Relaxed structures: P4/mmm FePd(001) on Pm-3m LaPd3(100)

5 cells of FePd(001) on 2 of LaPd3(100), with [2-10] along [011]; the film is strained by −2.0% and −2.0% in the plane and +2.2% along its normal. The learned potential PET-MAD placed the film on the substrate, for up to three pairs of terminations. DFT then relaxed up to 6 Å on each side of the interface, with the rest of the substrate held and the rest of the film rigid, and the same atoms of each slab alone.

The interface (20 Fe, 6 La and 38 Pd atoms), relaxed in r2SCAN+rVV10:
64
Lattice="4.1837 4.1837 0 -4.1837 4.1837 0 0 0 40.32" pbc="T T F"
La 0 0.001 7.269
La 0 4.184 7.269
Pd -2.092 6.271 7.652
Pd 2.091 6.271 7.652
Pd 0.001 2.091 9.474
Pd -2.092 4.181 9.473
Pd 2.091 4.181 9.473
Pd 0.001 6.275 9.474
Pd 2.089 2.091 11.588
La -0.005 4.182 11.604
La 4.179 4.182 11.604
Pd 2.089 6.274 11.588
Pd -0.004 2.053 13.664
Pd -2.135 4.185 13.663
Pd 2.128 4.184 13.665
Pd -0.003 6.315 13.663
Pd -2.095 2.095 15.547
Pd 2.09 2.093 15.546
La -0.001 4.185 15.688
La -0.003 0.003 16.105
Pd 0.776 2.371 17.975
Pd -1.824 3.418 17.973
Pd 1.82 4.971 17.977
Pd -0.778 6.015 17.975
Fe -0.856 1.686 19.841
Fe 2.509 3.339 19.841
Fe -0.002 4.194 19.77
Fe -2.51 5.05 19.841
Fe 0.853 6.704 19.84
Pd -0.001 0.011 21.692
Pd 0.83 2.523 21.722
Pd -1.674 3.365 21.721
Pd 1.671 5.026 21.721
Pd -0.832 5.868 21.722
Fe -0.835 1.675 23.62
Fe 2.52 3.363 23.62
Fe -0.001 4.195 23.63
Fe -2.522 5.028 23.62
Fe 0.832 6.717 23.62
Pd -0.001 0.012 25.519
Pd 0.836 2.522 25.519
Pd -1.674 3.359 25.519
Pd 1.673 5.032 25.519
Pd -0.838 5.869 25.519
Fe -0.838 1.685 27.42
Fe 2.509 3.359 27.42
Fe -0.001 4.196 27.42
Fe -2.511 5.032 27.42
Fe 0.836 6.706 27.42
Pd -0.001 0.012 29.322
Pd 0.836 2.522 29.322
Pd -1.674 3.359 29.322
Pd 1.673 5.032 29.322
Pd -0.838 5.869 29.322
Fe -0.838 1.685 31.223
Fe 2.509 3.359 31.223
Fe -0.001 4.196 31.223
Fe -2.511 5.032 31.223
Fe 0.836 6.706 31.223
Pd -0.001 0.012 33.125
Pd 0.836 2.522 33.125
Pd -1.674 3.359 33.125
Pd 1.673 5.032 33.125
Pd -0.838 5.869 33.125

The strained slab of P4/mmm FePd(001) alone (20 Fe and 20 Pd atoms), relaxed in r2SCAN+rVV10:
40
Lattice="4.1837 4.1837 0 -4.1837 4.1837 0 0 0 26.88" pbc="T T F"
Fe -0.836 1.688 6.795
Fe 2.511 3.362 6.795
Fe 0 4.199 6.795
Fe -2.51 5.035 6.795
Fe 0.837 6.709 6.795
Pd 0 0.015 8.675
Pd 0.837 2.525 8.675
Pd -1.673 3.362 8.675
Pd 1.674 5.035 8.675
Pd -0.836 5.872 8.675
Fe -0.836 1.688 10.592
Fe 2.511 3.362 10.592
Fe 0 4.199 10.592
Fe -2.51 5.035 10.592
Fe 0.837 6.709 10.592
Pd 0 0.015 12.489
Pd 0.837 2.525 12.489
Pd -1.673 3.362 12.489
Pd 1.674 5.035 12.489
Pd -0.836 5.872 12.489
Fe -0.836 1.688 14.391
Fe 2.511 3.362 14.391
Fe 0 4.199 14.391
Fe -2.51 5.035 14.391
Fe 0.837 6.709 14.391
Pd 0 0.015 16.292
Pd 0.837 2.525 16.292
Pd -1.673 3.362 16.292
Pd 1.674 5.035 16.292
Pd -0.836 5.872 16.292
Fe -0.836 1.688 18.194
Fe 2.511 3.362 18.194
Fe 0 4.199 18.194
Fe -2.51 5.035 18.194
Fe 0.837 6.709 18.194
Pd 0 0.015 20.095
Pd 0.837 2.525 20.095
Pd -1.673 3.362 20.095
Pd 1.674 5.035 20.095
Pd -0.836 5.872 20.095
